Relaxed structures: Pnma YAlO3(001) on Fd-3m La2Hf2O7(110)

2 cells of YAlO3(001) on 1 of La2Hf2O7(110), with [010] along [1-10]; the film is strained by +3.2% and +1.1% in the plane and −1.4% along its normal. The learned potential PET-MAD placed the film on the substrate, for up to three pairs of terminations. DFT then relaxed up to 6 Å on each side of the interface, with the rest of the substrate held and the rest of the film rigid, and the same atoms of each slab alone.

The interface (28 Al, 20 Hf, 20 La, 154 O and 28 Y atoms), relaxed in r2SCAN+rVV10:
250
Lattice="7.5917 0 0 0 10.7363 0 0 0 51.2" pbc="T T F"
O 1.687 8.109 6.694
O 5.905 8.106 6.699
La 3.79 9.571 6.904
Hf 7.59 9.229 7.038
O 1.476 0.012 7.255
O 6.118 0.011 7.253
O 3.797 0.723 8.532
La 1.924 6.697 8.666
La 5.668 6.697 8.665
O 3.793 8.301 8.721
O 0 2.124 8.786
O 3.796 5.185 8.775
O 0.001 5.505 8.803
O 0.002 8.545 8.85
Hf 1.805 1.203 8.856
Hf 5.788 1.2 8.856
O 2.256 2.701 10.221
O 5.335 2.703 10.218
O 1.581 10.7 10.357
O 6.01 10.699 10.36
La 7.59 4.045 10.521
Hf 3.795 4.097 10.546
Hf 0 9.323 10.748
La 3.795 9.255 10.762
O 2.236 5.364 11.043
O 5.355 5.362 11.045
O 1.579 8.074 11.034
O 6.014 8.072 11.031
O 3.796 0 12.567
La 1.898 1.342 12.567
La 5.694 1.342 12.567
O 0 2.684 12.567
O 3.796 3.165 12.567
O 0 5.849 12.567
Hf 1.898 6.71 12.567
Hf 5.694 6.71 12.567
O 3.796 7.572 12.567
O 0 10.256 12.567
O 2.238 5.368 14.125
O 5.354 5.368 14.125
O 1.558 8.052 14.125
O 6.034 8.052 14.125
La 0 4.026 14.465
Hf 3.796 4.026 14.465
Hf 0 9.394 14.465
La 3.796 9.394 14.465
O 1.558 0 14.805
O 6.034 0 14.805
O 2.238 2.684 14.805
O 5.354 2.684 14.805
O 3.796 0.481 16.363
Hf 1.898 1.342 16.363
Hf 5.694 1.342 16.363
O 0 2.203 16.363
O 3.796 4.887 16.363
O 0 5.368 16.363
La 1.898 6.71 16.363
La 5.694 6.71 16.363
O 3.796 8.052 16.363
O 0 8.533 16.363
O 1.558 0 17.921
O 6.034 0 17.921
O 2.238 2.684 17.921
O 5.354 2.684 17.921
La 0 4.026 18.261
Hf 3.796 4.026 18.261
Hf 0 9.394 18.261
La 3.796 9.394 18.261
O 2.238 5.368 18.6
O 5.354 5.368 18.6
O 1.558 8.052 18.6
O 6.034 8.052 18.6
La 1.915 1.377 20.114
La 5.667 1.38 20.145
Hf 1.877 6.677 20.149
Hf 5.711 6.687 20.135
O 0.007 2.708 20.183
O 3.801 3.196 20.174
O 7.585 5.841 20.15
O 3.804 7.551 20.166
O 7.577 10.24 20.181
O 3.774 10.673 20.204
O 2.298 5.376 21.649
O 1.498 8.142 21.555
O 6.022 8.041 21.746
O 5.386 5.417 21.757
La 3.692 9.113 21.982
Hf 7.576 9.342 22.066
La 0.069 4.122 22.152
Hf 3.807 4.121 22.161
O 1.628 0.007 22.35
O 5.931 0.026 22.271
O 5.389 2.736 22.341
O 2.176 2.784 22.363
Hf 5.719 1.301 23.749
Hf 1.782 1.361 23.76
La 5.781 6.666 23.913
O 7.533 2.181 23.999
O 3.866 5.033 24.02
O 0.141 5.502 23.989
O 7.581 8.489 24.023
O 3.739 8.039 24.147
O 3.744 1.247 24.332
La 2.097 6.335 24.809
O 5.871 10.419 24.963
O 1.412 10.721 25.152
La 3.613 9.847 25.709
Hf 7.509 9.53 25.776
O 1.817 8.333 26.702
O 6.553 8.109 26.877
O 2.287 5.487 27.224
O 6.724 0.017 27.401
O 6.381 5.443 27.418
O 2.391 0.217 27.564
O 4.336 9.35 27.976
Y 0.482 6.806 28.088
O 4.315 3.969 28.16
Y 4.428 6.281 28.218
Y 0.627 1.31 28.37
Al 2.456 4.049 28.395
Al 6.216 3.981 28.444
Al 2.358 9.229 28.406
Al 6.227 9.218 28.387
O 0.575 3.626 28.532
Y 4.299 0.839 28.673
O 0.539 9.085 28.898
O 6.008 2.275 29.27
O 2.81 7.636 29.339
O 2.698 2.306 29.362
O 5.849 7.635 29.411
O 2.658 4.972 29.925
O 5.87 10.338 29.919
O 5.98 4.923 29.982
O 2.771 10.311 29.999
O 0.524 6.439 30.413
O 0.54 1.041 30.539
Y 4.298 3.636 30.793
Y 4.327 8.859 30.813
Al 6.253 1.202 30.92
Al 6.247 6.548 30.899
Al 2.402 6.566 30.859
Al 2.419 1.195 30.957
Y 0.541 4.195 30.97
Y 0.531 9.516 31.041
O 4.341 1.373 31.249
O 4.32 6.623 31.338
O 2.09 2.772 31.949
O 6.579 2.769 31.932
O 2.095 8.13 31.943
O 6.562 8.129 31.955
O 6.555 0.102 32.436
O 2.056 5.454 32.411
O 6.597 5.463 32.434
O 2.104 0.113 32.465
O 4.331 4.004 33.026
O 4.331 9.372 33.026
Y 0.531 1.486 33.37
Y 0.531 6.854 33.37
Y 4.329 0.896 33.543
Al 2.43 3.876 33.456
Al 6.226 3.876 33.455
Y 4.329 6.264 33.543
Al 2.43 9.244 33.456
Al 6.226 9.244 33.455
O 0.53 3.748 33.885
O 0.53 9.116 33.885
O 2.776 2.3 34.502
O 5.88 2.294 34.498
O 2.776 7.668 34.502
O 5.88 7.663 34.498
O 2.775 4.984 34.959
O 5.881 4.978 34.962
O 5.881 10.346 34.962
O 2.775 10.352 34.959
O 0.53 1.067 35.575
O 0.53 6.435 35.575
Y 4.331 3.58 35.918
Y 4.331 8.948 35.918
Al 2.43 1.192 36.005
Al 6.226 1.191 36.005
Al 2.43 6.56 36.005
Al 6.226 6.559 36.005
Y 0.532 4.171 36.089
Y 0.532 9.54 36.089
O 4.332 1.318 36.433
O 4.332 6.687 36.433
O 6.571 2.773 37.046
O 6.571 8.141 37.046
O 2.085 2.767 37.05
O 2.085 8.135 37.05
O 2.083 0.082 37.506
O 6.572 0.088 37.509
O 2.083 5.45 37.506
O 6.572 5.456 37.509
O 4.331 4.004 38.122
O 4.331 9.372 38.122
Y 0.531 1.486 38.466
Y 0.531 6.854 38.466
Y 4.329 0.896 38.639
Al 2.43 3.876 38.552
Al 6.226 3.876 38.551
Y 4.329 6.264 38.639
Al 2.43 9.244 38.552
Al 6.226 9.244 38.551
O 0.53 3.748 38.981
O 0.53 9.116 38.981
O 2.788 2.284 39.56
O 5.87 2.282 39.559
O 2.788 7.652 39.56
O 5.87 7.65 39.559
O 2.784 4.99 40.06
O 5.871 4.99 40.062
O 2.784 10.358 40.06
O 5.871 10.358 40.062
O 0.532 1.049 40.685
O 0.532 6.417 40.685
Y 4.328 3.598 41.012
Y 4.328 8.966 41.012
Al 2.435 1.19 41.102
Al 6.222 1.19 41.102
Al 2.435 6.558 41.102
Al 6.222 6.558 41.102
Y 0.531 4.2 41.22
Y 0.531 9.569 41.22
O 4.329 1.351 41.537
O 4.329 6.719 41.537
O 2.144 2.802 42.008
O 6.511 2.802 42.007
O 2.144 8.17 42.008
O 6.511 8.17 42.007
O 2.134 0.084 42.675
O 6.521 0.085 42.678
O 2.134 5.452 42.675
O 6.521 5.453 42.678
O 4.327 4.113 43.428
O 4.327 9.481 43.428
Al 2.396 3.747 43.543
Al 6.264 3.747 43.543
Al 2.396 9.115 43.543
Al 6.264 9.115 43.543
Y 4.329 1.129 43.741
Y 0.534 1.513 43.709
Y 4.329 6.498 43.741
Y 0.534 6.881 43.709
O 0.533 3.807 43.889
O 0.533 9.175 43.889
O 2.58 2.205 44.517
O 6.08 2.206 44.518
O 2.58 7.574 44.517
O 6.08 7.574 44.518

The strained slab of Pnma YAlO3(001) alone (28 Al, 84 O and 28 Y atoms), relaxed in r2SCAN+rVV10:
140
Lattice="7.5917 0 0 0 10.7363 0 0 0 30.24" pbc="T T F"
O 2.276 0.171 6.612
O 6.372 0.171 6.612
O 2.276 5.539 6.612
O 6.373 5.539 6.612
O 4.324 3.952 7.238
O 4.324 9.317 7.236
Y 4.324 0.87 7.408
Y 0.528 1.259 7.38
Y 4.324 6.241 7.405
Y 0.528 6.626 7.381
Al 2.459 4.011 7.588
Al 6.189 4.011 7.588
Al 2.459 9.378 7.588
Al 6.189 9.379 7.588
O 0.528 3.641 7.705
O 0.528 9.009 7.705
O 2.724 2.299 8.439
O 5.924 2.298 8.439
O 2.724 7.666 8.44
O 5.925 7.666 8.439
O 2.706 4.947 9.122
O 5.942 4.948 9.123
O 2.709 10.316 9.122
O 5.94 10.316 9.122
O 0.528 1.039 9.581
O 0.528 6.407 9.582
Y 4.324 3.549 9.912
Y 4.324 8.916 9.913
Al 2.421 1.195 10.022
Al 6.227 1.195 10.022
Al 2.421 6.562 10.023
Al 6.227 6.563 10.022
Y 0.529 4.162 10.122
Y 0.529 9.53 10.123
O 4.324 1.332 10.428
O 4.324 6.699 10.428
O 2.079 2.764 11.056
O 6.57 2.764 11.054
O 2.079 8.132 11.056
O 6.57 8.132 11.054
O 2.067 0.1 11.558
O 6.58 0.101 11.558
O 2.068 5.469 11.559
O 6.579 5.469 11.559
O 4.327 4.005 12.144
O 4.327 9.373 12.144
Y 0.527 1.487 12.487
Y 0.527 6.856 12.487
Al 2.426 3.877 12.574
Al 6.222 3.877 12.572
Al 2.426 9.245 12.574
Al 6.222 9.245 12.572
Y 4.325 0.897 12.66
Y 4.325 6.265 12.66
O 0.526 3.749 13.002
O 0.526 9.117 13.002
O 2.772 2.301 13.619
O 5.876 2.295 13.615
O 2.772 7.669 13.619
O 5.876 7.664 13.615
O 2.771 4.985 14.076
O 5.877 4.979 14.079
O 5.877 10.347 14.079
O 2.771 10.354 14.076
O 0.526 1.068 14.692
O 0.526 6.436 14.692
Y 4.327 3.581 15.035
Y 4.327 8.949 15.035
Al 2.426 1.193 15.122
Al 6.221 1.192 15.122
Al 2.426 6.561 15.122
Al 6.221 6.56 15.122
Y 0.528 4.172 15.206
Y 0.528 9.54 15.206
O 4.328 1.319 15.55
O 4.328 6.688 15.55
O 2.08 2.768 16.167
O 6.567 2.774 16.163
O 2.08 8.136 16.167
O 6.567 8.142 16.163
O 2.079 0.083 16.623
O 6.567 0.089 16.626
O 2.079 5.451 16.623
O 6.567 5.457 16.626
O 4.327 4.005 17.239
O 4.327 9.373 17.239
Y 0.527 1.487 17.583
Y 0.527 6.856 17.583
Al 2.426 3.877 17.669
Al 6.222 3.877 17.668
Al 2.426 9.245 17.669
Al 6.222 9.245 17.668
Y 4.325 0.897 17.756
Y 4.325 6.265 17.756
O 0.526 3.749 18.098
O 0.526 9.117 18.098
O 2.784 2.285 18.677
O 5.866 2.283 18.676
O 2.784 7.653 18.677
O 5.866 7.651 18.676
O 2.78 4.991 19.177
O 5.867 4.99 19.179
O 2.78 10.359 19.177
O 5.867 10.359 19.179
O 0.528 1.05 19.802
O 0.528 6.418 19.802
Y 4.324 3.599 20.129
Y 4.324 8.967 20.129
Al 2.43 1.191 20.218
Al 6.218 1.191 20.22
Al 2.43 6.559 20.218
Al 6.218 6.559 20.22
Y 0.527 4.202 20.337
Y 0.527 9.57 20.337
O 4.325 1.351 20.654
O 4.325 6.72 20.654
O 2.139 2.803 21.125
O 6.507 2.803 21.124
O 2.139 8.171 21.125
O 6.507 8.171 21.124
O 2.129 0.085 21.792
O 6.517 0.086 21.795
O 2.129 5.453 21.792
O 6.517 5.454 21.795
O 4.323 4.114 22.545
O 4.323 9.482 22.545
Al 2.391 3.748 22.66
Al 6.259 3.748 22.66
Al 2.391 9.116 22.66
Al 6.259 9.116 22.66
Y 0.53 1.514 22.826
Y 0.53 6.882 22.826
Y 4.325 1.131 22.858
Y 4.325 6.499 22.858
O 0.529 3.808 23.006
O 0.529 9.176 23.006
O 2.576 2.206 23.634
O 6.075 2.207 23.635
O 2.576 7.574 23.634
O 6.075 7.575 23.635

The interface (28 Al, 20 Hf, 20 La, 154 O and 28 Y atoms), relaxed in r2SCAN+rVV10:
250
Lattice="7.5917 0 0 0 10.7363 0 0 0 51.84" pbc="T T F"
O 1.687 8.109 6.722
O 5.905 8.106 6.726
La 3.79 9.571 6.931
Hf 7.59 9.229 7.065
O 1.476 0.012 7.283
O 6.118 0.011 7.281
O 3.797 0.723 8.56
La 1.924 6.697 8.693
La 5.668 6.697 8.692
O 3.793 8.301 8.749
O 0 2.124 8.813
O 3.796 5.185 8.802
O 0.001 5.505 8.83
Hf 1.805 1.203 8.883
Hf 5.788 1.2 8.883
O 0.002 8.545 8.877
O 2.256 2.701 10.248
O 5.335 2.703 10.245
O 1.581 10.7 10.385
O 6.01 10.699 10.387
La 7.59 4.045 10.548
Hf 3.795 4.097 10.574
Hf 0 9.323 10.775
La 3.795 9.255 10.789
O 2.236 5.364 11.07
O 5.355 5.362 11.072
O 1.579 8.074 11.061
O 6.014 8.072 11.059
O 3.796 0 12.594
La 1.898 1.342 12.594
La 5.694 1.342 12.594
O 0 2.684 12.594
O 3.796 3.165 12.594
O 0 5.849 12.594
Hf 1.898 6.71 12.594
Hf 5.694 6.71 12.594
O 3.796 7.572 12.594
O 0 10.256 12.594
O 2.238 5.368 14.152
O 5.354 5.368 14.152
O 1.558 8.052 14.152
O 6.034 8.052 14.152
La 0 4.026 14.492
Hf 3.796 4.026 14.492
Hf 0 9.394 14.492
La 3.796 9.394 14.492
O 1.558 0 14.832
O 6.034 0 14.832
O 2.238 2.684 14.832
O 5.354 2.684 14.832
O 3.796 0.481 16.39
Hf 1.898 1.342 16.39
Hf 5.694 1.342 16.39
O 0 2.203 16.39
O 3.796 4.887 16.39
O 0 5.368 16.39
La 1.898 6.71 16.39
La 5.694 6.71 16.39
O 3.796 8.052 16.39
O 0 8.533 16.39
O 1.558 0 17.948
O 6.034 0 17.948
O 2.238 2.684 17.948
O 5.354 2.684 17.948
La 0 4.026 18.288
Hf 3.796 4.026 18.288
Hf 0 9.394 18.288
La 3.796 9.394 18.288
O 2.238 5.368 18.628
O 5.354 5.368 18.628
O 1.558 8.052 18.628
O 6.034 8.052 18.628
O 7.59 5.87 20.143
O 3.803 0.021 20.178
La 1.926 1.415 20.173
La 5.674 1.411 20.158
O 7.591 2.713 20.217
O 3.8 3.18 20.207
Hf 1.885 6.666 20.172
Hf 5.705 6.667 20.177
O 3.795 7.567 20.183
O 7.581 10.27 20.2
O 2.213 5.347 21.716
O 5.354 5.344 21.706
O 1.554 8.03 21.728
O 6.037 8.033 21.738
La 3.796 9.239 21.969
Hf 0.004 9.314 22.035
Hf 3.786 4.101 22.218
La 0.003 4.032 22.25
O 1.624 10.693 22.394
O 5.987 10.678 22.449
O 2.24 2.696 22.474
O 5.367 2.721 22.503
Hf 1.826 1.228 23.861
Hf 5.792 1.263 23.866
O 0.024 2.149 23.957
O 3.76 5.155 23.955
O 7.58 5.504 23.964
La 1.898 6.708 24.026
La 5.631 6.684 24.046
O 3.748 8.231 23.992
O 0.05 8.617 23.959
O 3.812 0.923 24.223
O 1.529 10.693 25.452
O 6.16 0.254 25.642
Hf 0.04 9.321 25.851
La 3.803 9.719 25.865
O 5.974 8.028 26.01
O 1.51 7.942 26.381
O 4.181 5.908 27.43
O 3.965 0.678 27.573
O 0.56 2.618 27.678
O 7.092 9.797 27.847
Y 6.176 1.389 27.867
O 3.926 8.632 27.948
Y 5.77 7.297 28.048
O 5.776 3.661 28.147
Y 2.297 6.79 28.184
O 0.085 5.874 28.408
Al 7.524 4.085 28.499
Y 2.394 2.014 28.631
Al 4.375 4.64 28.768
O 2.576 4.36 28.863
Al 3.952 10.089 28.984
Al 0.52 10.048 29.201
O 2.22 10.327 29.329
O 7.509 0.859 29.799
O 4.721 0.783 29.881
O 4.82 6.107 29.86
O 0.169 3.659 30.269
O 4.449 3.573 30.383
O 0.1 8.846 30.379
O 4.492 8.971 30.405
O 2.253 7.306 30.667
O 2.304 2.07 30.843
Y 2.352 4.346 31.24
Al 4.317 7.265 31.238
Al 0.391 1.991 31.27
Al 4.292 1.983 31.294
Y 6.094 4.789 31.311
Y 6.07 10.336 31.308
Al 0.459 7.372 31.416
Y 2.4 9.625 31.53
O 6.147 1.878 31.816
O 6.219 7.116 31.767
O 0.787 0.332 32.348
O 0.791 5.741 32.304
O 3.912 0.348 32.39
O 3.893 5.733 32.361
O 0.79 3.048 32.819
O 3.889 8.36 32.835
O 3.895 3.016 32.862
O 0.849 8.402 32.875
O 6.146 4.474 33.458
O 6.146 9.842 33.458
Y 2.345 1.623 33.802
Y 2.345 6.992 33.802
Al 0.449 4.602 33.887
Al 4.245 4.602 33.888
Al 0.449 9.97 33.887
Al 4.245 9.97 33.888
Y 6.144 2.214 33.974
Y 6.144 7.582 33.974
O 2.345 4.73 34.316
O 2.345 10.098 34.316
O 0.103 0.815 34.93
O 4.591 0.81 34.934
O 0.103 6.183 34.93
O 4.591 6.178 34.934
O 0.104 3.5 35.394
O 4.59 3.494 35.39
O 0.104 8.868 35.394
O 4.59 8.862 35.39
O 2.345 2.043 36.007
O 2.345 7.411 36.007
Y 6.146 4.898 36.349
Y 6.146 10.266 36.349
Al 0.449 1.919 36.437
Al 4.245 1.918 36.437
Al 0.449 7.287 36.437
Al 4.245 7.286 36.437
Y 2.347 4.306 36.52
Y 2.347 9.675 36.52
O 6.147 1.791 36.865
O 6.147 7.159 36.865
O 0.794 0.337 37.477
O 3.9 0.343 37.481
O 0.794 5.705 37.477
O 3.9 5.711 37.481
O 0.795 3.022 37.941
O 3.898 3.027 37.938
O 0.795 8.39 37.941
O 3.898 8.396 37.938
O 6.146 4.474 38.554
O 6.146 9.842 38.554
Y 2.345 1.623 38.898
Y 2.345 6.992 38.898
Al 0.449 4.602 38.983
Al 4.245 4.602 38.984
Al 0.449 9.97 38.983
Al 4.245 9.97 38.984
Y 6.144 2.214 39.07
Y 6.144 7.582 39.07
O 2.345 4.73 39.412
O 2.345 10.098 39.412
O 0.078 0.813 40.014
O 0.078 6.181 40.014
O 4.586 0.794 40.054
O 4.586 6.162 40.054
O 4.628 3.478 40.446
O 4.628 8.846 40.446
O 0.108 3.511 40.545
O 0.108 8.879 40.545
O 2.292 2.032 41.06
O 2.292 7.4 41.06
Al 0.464 1.901 41.515
Al 4.228 1.907 41.522
Y 6.127 4.879 41.548
Al 0.464 7.269 41.515
Al 4.228 7.275 41.522
Y 6.127 10.247 41.548
Y 2.364 4.363 41.607
Y 2.364 9.732 41.607
O 6.178 1.813 42.012
O 6.178 7.181 42.012
O 0.757 0.327 42.522
O 0.757 5.695 42.522
O 3.972 0.411 42.675
O 3.972 5.779 42.675
O 3.74 3.09 42.792
O 3.74 8.458 42.792
O 0.788 3.073 43.321
O 0.788 8.441 43.321
O 6.074 4.462 43.897
O 6.074 9.83 43.897
Al 4.221 4.179 44.108
Al 0.674 4.782 44.094
Al 4.221 9.547 44.108
Al 0.674 10.15 44.094
Y 2.545 1.673 44.229
Y 6.38 2.037 44.225
Y 2.545 7.041 44.229
Y 6.38 7.405 44.225
O 2.531 4.754 44.538
O 2.531 10.122 44.538
O 0.411 0.875 45.085
O 4.412 2.608 45.12
O 0.411 6.244 45.085
O 4.412 7.976 45.12

The strained slab of Pnma YAlO3(001) alone (28 Al, 84 O and 28 Y atoms), relaxed in r2SCAN+rVV10:
140
Lattice="7.5917 0 0 0 10.7363 0 0 0 30.72" pbc="T T F"
O 4.081 1.218 6.69
O 0.483 2.951 6.724
O 4.084 6.59 6.689
O 0.485 8.321 6.725
O 5.964 4.446 7.256
O 5.968 9.82 7.261
Y 2.117 1.804 7.573
Y 5.953 2.16 7.572
Y 2.116 7.167 7.571
Y 5.956 7.534 7.571
Al 0.236 4.414 7.71
Al 4.274 5.027 7.69
Al 0.246 9.785 7.714
Al 4.272 10.392 7.694
O 2.41 4.736 7.896
O 2.403 10.107 7.897
O 0.113 0.76 8.489
O 0.113 6.125 8.481
O 4.746 0.738 9.013
O 4.749 6.107 9.011
O 4.51 3.422 9.11
O 4.506 8.793 9.105
O 0.141 3.506 9.279
O 0.141 8.874 9.28
O 2.312 2.02 9.784
O 2.312 7.387 9.782
Y 6.126 4.838 10.197
Y 6.127 10.207 10.197
Al 0.434 1.93 10.279
Al 4.261 1.929 10.274
Y 2.366 4.324 10.25
Al 0.435 7.3 10.281
Al 4.26 7.297 10.272
Y 2.365 9.692 10.252
O 6.195 1.807 10.727
O 6.195 7.177 10.725
O 0.785 0.324 11.247
O 0.785 5.692 11.246
O 3.861 0.356 11.348
O 3.862 5.724 11.347
O 3.903 3.045 11.734
O 3.903 8.413 11.732
O 0.821 3.025 11.778
O 0.822 8.393 11.778
O 6.145 4.476 12.385
O 6.145 9.844 12.385
Y 2.345 1.625 12.729
Y 2.345 6.993 12.729
Al 0.449 4.604 12.813
Al 4.244 4.603 12.815
Al 0.449 9.972 12.813
Al 4.244 9.972 12.815
Y 6.143 2.216 12.901
Y 6.143 7.584 12.901
O 2.344 4.732 13.243
O 2.344 10.1 13.243
O 0.102 0.817 13.857
O 4.59 0.811 13.86
O 0.102 6.185 13.857
O 4.59 6.179 13.86
O 0.103 3.501 14.32
O 4.589 3.495 14.317
O 0.103 8.87 14.32
O 4.589 8.863 14.317
O 2.344 2.045 14.934
O 2.344 7.413 14.934
Y 6.145 4.9 15.276
Y 6.145 10.268 15.276
Al 0.448 1.92 15.363
Al 4.245 1.919 15.363
Y 2.346 4.308 15.447
Al 0.448 7.288 15.363
Al 4.245 7.287 15.363
Y 2.346 9.676 15.447
O 6.146 1.793 15.792
O 6.146 7.161 15.792
O 0.793 0.338 16.404
O 3.899 0.344 16.408
O 0.793 5.706 16.404
O 3.899 5.713 16.408
O 0.794 3.023 16.867
O 3.897 3.029 16.865
O 0.794 8.391 16.867
O 3.897 8.397 16.865
O 6.145 4.476 17.481
O 6.145 9.844 17.481
Y 2.345 1.625 17.825
Y 2.345 6.993 17.825
Al 0.449 4.604 17.909
Al 4.244 4.603 17.911
Al 0.449 9.972 17.909
Al 4.244 9.972 17.911
Y 6.143 2.216 17.997
Y 6.143 7.584 17.997
O 2.344 4.732 18.339
O 2.344 10.1 18.339
O 0.077 0.815 18.941
O 0.077 6.183 18.941
O 4.586 0.795 18.981
O 4.586 6.163 18.981
O 4.627 3.479 19.373
O 4.627 8.847 19.373
O 0.107 3.512 19.472
O 0.107 8.88 19.472
O 2.291 2.033 19.987
O 2.291 7.401 19.987
Al 0.463 1.902 20.442
Al 4.227 1.908 20.449
Al 0.463 7.271 20.442
Al 4.227 7.276 20.449
Y 2.364 4.365 20.534
Y 6.126 4.88 20.475
Y 2.364 9.733 20.534
Y 6.126 10.248 20.475
O 6.177 1.814 20.939
O 6.177 7.182 20.939
O 0.756 0.329 21.448
O 0.756 5.697 21.448
O 3.971 0.412 21.602
O 3.971 5.78 21.602
O 3.74 3.092 21.718
O 3.74 8.46 21.718
O 0.788 3.075 22.248
O 0.788 8.443 22.248
O 6.073 4.463 22.823
O 6.073 9.831 22.823
Al 4.221 4.18 23.035
Al 0.673 4.783 23.021
Al 4.221 9.549 23.035
Al 0.673 10.151 23.021
Y 2.545 1.674 23.156
Y 6.379 2.038 23.151
Y 2.545 7.043 23.156
Y 6.379 7.406 23.151
O 2.53 4.755 23.465
O 2.53 10.123 23.465
O 0.41 0.877 24.012
O 4.412 2.61 24.047
O 0.41 6.245 24.012
O 4.412 7.978 24.047
